Relaxed point defects in Pd2In (Pnma)

Each is one defect in a periodic cell, named by the atoms that it adds and removes. Nearby atoms may have rearranged, and its site needn't be the most stable one. Unless it was free, the lattice is the bulk crystal's, which may come from another functional.

One Pd vacancy (In16Pd31), relaxed in PBEsol:
47
Lattice="-5.6174 0 8.245 -5.6174 0 -8.245 5.6174 -8.373 0" pbc="T T T"
Pd 0.384 -7.326 -6.276
Pd -2.471 -3.087 -6.041
In -3.792 -5.232 -4.952
In -3.862 -0.939 -4.865
Pd -0.928 -5.173 -4.754
Pd -6.546 -1.107 -4.754
Pd -4.742 -3.133 -3.535
In -1.605 -7.326 -3.337
In -1.851 -3.12 -3.299
Pd -3.186 -5.264 -2.226
Pd -8.803 -1.015 -2.226
Pd -3.2 -1.039 -2.198
Pd -6.012 -5.24 -1.927
Pd -0.391 -5.204 -1.931
Pd -6.009 -1.076 -1.931
In 0.967 -7.326 -0.96
In -4.636 -7.326 -0.823
In -4.633 -3.167 -0.822
In 0.985 -3.112 -0.822
Pd -1.916 -7.326 -0.636
Pd 3.65 -7.326 -0.607
Pd -7.555 -3.132 -0.579
Pd -1.938 -3.148 -0.579
Pd -3.698 -5.255 0.626
Pd 1.902 -5.244 0.579
Pd -9.316 -1.025 0.626
Pd -3.715 -1.035 0.579
In -6.615 -5.242 0.807
In -0.978 -5.245 0.806
In -6.596 -1.035 0.806
In -0.998 -1.038 0.807
Pd 0.406 -7.326 1.894
Pd -5.254 -3.146 1.909
Pd 0.363 -3.134 1.909
Pd -2.41 -7.326 2.197
Pd 3.205 -7.326 2.212
Pd -2.471 -3.192 2.204
In -3.792 -1.048 3.293
In -3.862 -5.341 3.38
Pd -0.885 -5.236 3.509
Pd -6.502 -1.044 3.509
Pd 0.89 -7.326 4.712
Pd -4.742 -3.146 4.71
In -1.811 -7.326 4.94
In -1.851 -3.16 4.946
Pd -3.2 -5.241 6.047
Pd -6.012 -1.04 6.318
